Relaxed surfaces of Y2SiO5 (C2/c)

Miller indices refer to the conventional cell with roughly a = 14.4 Å, b = 6.7 Å, c = 10.4 Å, beta = 122.2°. A slab's termination, or an adsorbate's site, needn't be the most stable one. Unless it was free, the lattice is the bulk crystal's, which may come from another functional.

A (10-1) slab (60 O, 12 Si and 24 Y atoms), relaxed in r2SCAN:
96
Lattice="6.739 0 0 0 12.5143 0 0 0 29.982" pbc="T T F"
O 6.337 4.963 7.619
O 3.771 11.221 7.619
O 5.163 2.44 7.802
O 4.946 8.698 7.802
Y 5.014 0.343 8.318
Y 5.094 6.601 8.318
Si 5.986 3.648 8.492
O 3.019 6.099 8.549
Si 4.123 9.905 8.492
O 0.351 12.357 8.549
O 0.602 3.097 9.265
Y 2.673 4.073 9.277
O 2.767 9.354 9.265
Y 0.696 10.33 9.277
O 4.94 4.285 9.635
O 5.168 10.542 9.635
O 2.989 1.82 9.989
O 0.381 8.077 9.989
Y 0.865 1.066 10.321
Y 2.505 7.324 10.321
O 5.354 0.841 10.547
O 4.754 7.098 10.547
O 2.618 5.14 11.141
O 0.751 11.397 11.141
Si 3.989 1.455 11.228
Si 6.119 7.712 11.228
Y 4.987 4.886 11.782
Y 5.122 11.143 11.782
O 3.432 0.163 12.041
O 6.676 6.42 12.041
O 4.264 2.717 12.18
O 5.844 8.974 12.18
O 0.993 1.358 12.621
O 2.377 7.615 12.621
O 0.037 3.881 12.863
O 3.333 10.138 12.863
Y 1.696 5.438 13.146
Y 1.673 11.696 13.146
Si 0.59 2.554 13.633
Si 2.779 8.811 13.633
O 3.934 5.079 13.692
O 6.175 11.336 13.692
Y 4.127 2.877 14.423
Y 5.982 9.134 14.423
O 1.871 3.137 14.489
O 1.499 9.394 14.489
O 6.227 2.052 14.718
O 3.882 8.309 14.718
O 3.882 0.785 15.264
O 6.227 7.043 15.264
O 1.871 5.958 15.492
O 1.499 12.215 15.492
Y 4.127 6.218 15.559
Y 5.982 12.475 15.559
Si 2.779 0.284 16.349
O 3.934 4.015 16.29
Si 0.59 6.541 16.349
O 6.175 10.273 16.29
Y 1.696 3.656 16.836
Y 1.673 9.913 16.836
O 0.037 5.214 17.119
O 3.333 11.471 17.119
O 2.377 1.48 17.361
O 0.993 7.737 17.361
O 5.844 0.12 17.802
O 4.264 6.377 17.802
O 6.676 2.674 17.941
O 3.432 8.932 17.941
Y 4.987 4.209 18.2
Y 5.122 10.466 18.2
Si 6.119 1.382 18.754
O 2.618 3.955 18.841
Si 3.989 7.639 18.754
O 0.751 10.212 18.841
O 4.754 1.996 19.435
O 5.354 8.254 19.435
Y 2.505 1.771 19.661
Y 0.865 8.028 19.661
O 0.381 1.017 19.993
O 2.989 7.274 19.993
O 4.94 4.81 20.347
O 5.168 11.067 20.347
Y 2.673 5.022 20.705
O 0.602 5.997 20.717
Y 0.696 11.279 20.705
O 2.767 12.254 20.717
O 3.019 2.995 21.433
O 0.351 9.252 21.433
Si 5.986 5.446 21.49
Si 4.123 11.704 21.49
Y 5.094 2.494 21.664
Y 5.014 8.751 21.664
O 4.946 0.397 22.18
O 5.163 6.654 22.18
O 6.337 4.131 22.362
O 3.771 10.388 22.362

A (20-1) slab (40 O, 8 Si and 16 Y atoms), relaxed in r2SCAN:
64
Lattice="6.739 0 0 3.3695 8.9773 0 0 0 29.7375" pbc="T T F"
O 6.546 1.138 8.093
O 3.74 6.058 8.635
O 8.363 7.764 9.034
O 7.083 3.607 9.108
Y 8.401 5.492 9.066
Si 6.218 2.193 9.242
Y 3.764 8.255 9.2
O 2.573 0.015 9.475
O 4.687 2.605 9.716
Si 7.091 7.977 10.027
Y 2.35 2.184 10.149
O 6.595 6.404 10.059
Y 4.854 5.021 10.174
O 6.885 1.424 10.573
O 2.669 4.397 10.615
O 4.157 7.106 11.186
O 7.653 8.501 11.457
O 2.835 2.087 12.182
Y 5.177 1.501 12.282
O 4.959 4.114 12.387
Si 4.035 7.478 12.748
Y 2.689 4.28 12.877
O 7.381 5.229 12.894
O 10.078 8.925 13.044
O 6.832 2.673 13.372
Si 6.25 4.192 13.417
O 3.093 6.384 13.506
Y 7.733 7.418 13.484
O 5.434 7.587 13.604
Y 1.791 1.151 13.943
O 4.096 0.631 14.094
O 2.403 3.192 14.833
O 5.772 4.631 14.905
O 7.466 7.193 15.643
Y 5.16 6.673 15.795
O 2.064 0.236 16.133
O 6.462 1.44 16.231
Y 4.364 0.406 16.253
Si 2.88 3.632 16.321
O 3.462 5.15 16.365
O 3.339 7.876 16.694
O 4.011 2.594 16.844
Y 6.059 3.543 16.86
Si 0.665 0.346 16.989
O 1.589 3.71 17.351
Y 8.547 6.322 17.456
O 6.204 5.736 17.556
O 7.653 8.3 18.28
O 0.788 0.718 18.552
O 6.038 3.427 19.122
O 3.516 6.4 19.165
Y 1.485 2.803 19.563
Y 5.72 5.639 19.588
O 3.225 1.42 19.679
Si 7.091 8.824 19.71
O 8.057 5.218 20.022
O 5.942 7.809 20.262
Si 2.849 5.63 20.496
Y 3.764 8.546 20.537
O 3.713 4.217 20.629
O 4.993 0.06 20.704
Y 5.031 2.332 20.671
O 7.109 1.765 21.103
O 3.176 6.686 21.645

A (31-2) slab (60 O, 12 Si and 24 Y atoms), relaxed in r2SCAN:
96
Lattice="9.5889 0 0 -2.3032 12.2041 0 0 0 26.8132" pbc="T T F"
O 6.776 0.925 7.778
O 5.316 8.677 8.019
Y 6.27 6.737 8.502
O -1.251 7.205 8.594
O 2.025 11.916 8.627
O 4.389 5.634 8.74
Si 5.505 0.857 8.759
O 4.61 2.225 8.819
O 0.669 0.212 9.08
Y 8.324 0.962 9.25
Y 2.587 1.148 9.228
Si 5.154 9.265 9.494
O 1.183 8.023 9.552
O 1.485 5.232 9.651
Y 2.944 6.807 9.814
Si -0.436 7.85 9.795
O -0.247 2.997 9.953
O 3.614 9.384 10.05
O -0.705 9.47 9.996
Y 1.505 10.204 9.999
O 5.821 10.682 10.016
O 6.259 0.69 10.234
Y 4.684 3.99 10.161
O 6.667 5.068 10.323
Si 1.097 3.892 10.413
O 5.797 8 10.351
O 2.437 2.954 10.468
Y -1.686 11.086 10.922
O 0.339 12.055 10.89
O -0.802 7.113 11.224
O 4.096 5.719 11.476
Y 7.882 3.717 11.601
Y 4.256 11.291 11.75
Y 6.501 6.725 11.938
O 8.6 0.272 12.008
O 0.653 4.306 11.964
O 5.787 3.069 12.086
O 2.157 10.521 12.076
O 2.316 7.124 12.672
O -0.725 10.511 12.934
Si 3.609 6.15 12.967
Y 0.182 6.288 13.014
Y 0.84 12.176 13.042
O 7.707 5.28 13.132
O 7.19 8.454 13.245
O 5.784 0.667 13.311
Si 9.095 0.966 13.427
O 1.135 1.073 13.389
O 3.653 2.128 13.424
Si 5.282 2.234 13.387
O 8.593 2.534 13.502
O 4.884 6.951 13.568
O 4.366 10.124 13.681
Y 1.644 3.229 13.771
Y 2.303 9.117 13.799
Si -1.124 9.255 13.846
O 3.209 4.894 13.879
O 0.169 8.281 14.141
O 8.59 0.131 14.727
O 0.327 4.883 14.737
O 5.777 2.929 14.805
O 1.832 11.098 14.849
Y 5.573 8.679 14.875
Y 7.817 4.113 15.063
Y 4.191 11.688 15.212
O -1.612 9.686 15.337
O 3.287 8.292 15.59
O 2.145 3.35 15.923
Y 4.171 4.319 15.891
O 2.351 0.246 16.345
Si 1.388 11.512 16.4
O 6.277 7.405 16.463
O 5.407 10.337 16.49
O 8.118 2.511 16.579
Y 7.389 11.415 16.653
O 6.253 4.723 16.797
Y 0.98 5.201 16.815
O 3.19 5.935 16.817
O -1.13 6.02 16.763
O 5.035 0.204 16.86
Si 2.921 7.555 17.018
Y -0.459 8.598 16.999
O 1 10.172 17.162
Si 6.92 6.14 17.319
O 1.302 7.382 17.262
Y 2.201 2.052 17.585
Y 6.052 2.238 17.564
O 4.119 2.988 17.733
O 0.178 0.975 17.994
Si 8.872 2.344 18.055
O 7.684 9.771 18.073
O 0.46 3.489 18.186
O 3.736 8.2 18.22
Y 5.804 8.668 18.311
O 6.757 6.728 18.794
O 7.601 2.276 19.035

A (11-1) slab (40 O, 8 Si and 16 Y atoms), relaxed in r2SCAN with the first 24 atoms held:
64
Lattice="7.9634 0 0 -0.0781 9.5885 0 0 0 26.2551" pbc="T T F"
O 2.836 8.594 10.982
Y 3.682 6.45 11.292
Y 7.673 1.63 11.352
O 5.511 7.665 11.531
Si 4.691 3.571 11.911
O 0.475 5.865 12.031
Y 4.597 0.065 12.099
O 6.267 3.305 12.145
O 3.835 2.213 12.182
Y 7.363 7.75 12.732
O 4.077 4.774 12.825
O 6.608 0.283 12.987
O 0.687 2.132 13.268
O 3.139 7.229 13.43
Y 7.817 4.253 13.523
O 3.459 0.201 14.073
O 0.95 8.698 14.11
Y 2.697 2.349 14.156
O 6.741 6.138 14.224
Si 2.526 8.432 14.344
O 1.705 4.338 14.724
Y 7.585 0.784 14.903
Y 3.534 5.553 14.963
O 4.38 3.409 15.273
O 3.36 4.509 7.758
O 5.951 9.524 7.945
Y 2.792 6.564 8.06
O 4.275 2.027 8.557
Y 5.451 4.346 8.617
O 1.573 8.305 8.607
O 6.743 2.553 8.735
Si 5.704 1.286 8.768
O 4.641 6.658 9.023
Y 2.538 3.048 9.32
Y 6.377 8.006 9.446
O 7.262 5.705 9.528
O 1.984 5.717 9.881
O 1.592 1.118 9.975
Si 1.589 9.074 10.029
O 5.809 0.682 10.327
O 4.311 4.148 10.428
Si 0.53 5.248 10.509
O 0.74 3.643 10.667
O 0.159 8.714 10.808
O 7.057 3.289 15.447
O 6.476 8.36 15.588
Si 6.686 6.755 15.746
O 2.905 7.855 15.828
O 1.485 1.732 15.929
Si 5.628 2.929 16.226
O 5.702 1.296 16.28
O 5.233 6.286 16.374
O -0.045 6.298 16.727
Y 0.839 3.997 16.809
Y 4.678 8.955 16.935
O 2.575 5.345 17.232
Si 1.591 1.129 17.487
O 0.473 9.45 17.52
O 5.644 3.698 17.649
Y 1.766 7.657 17.638
O 3.02 0.388 17.698
Y 4.425 5.439 18.195
O 1.265 2.479 18.31
O 3.857 7.494 18.497
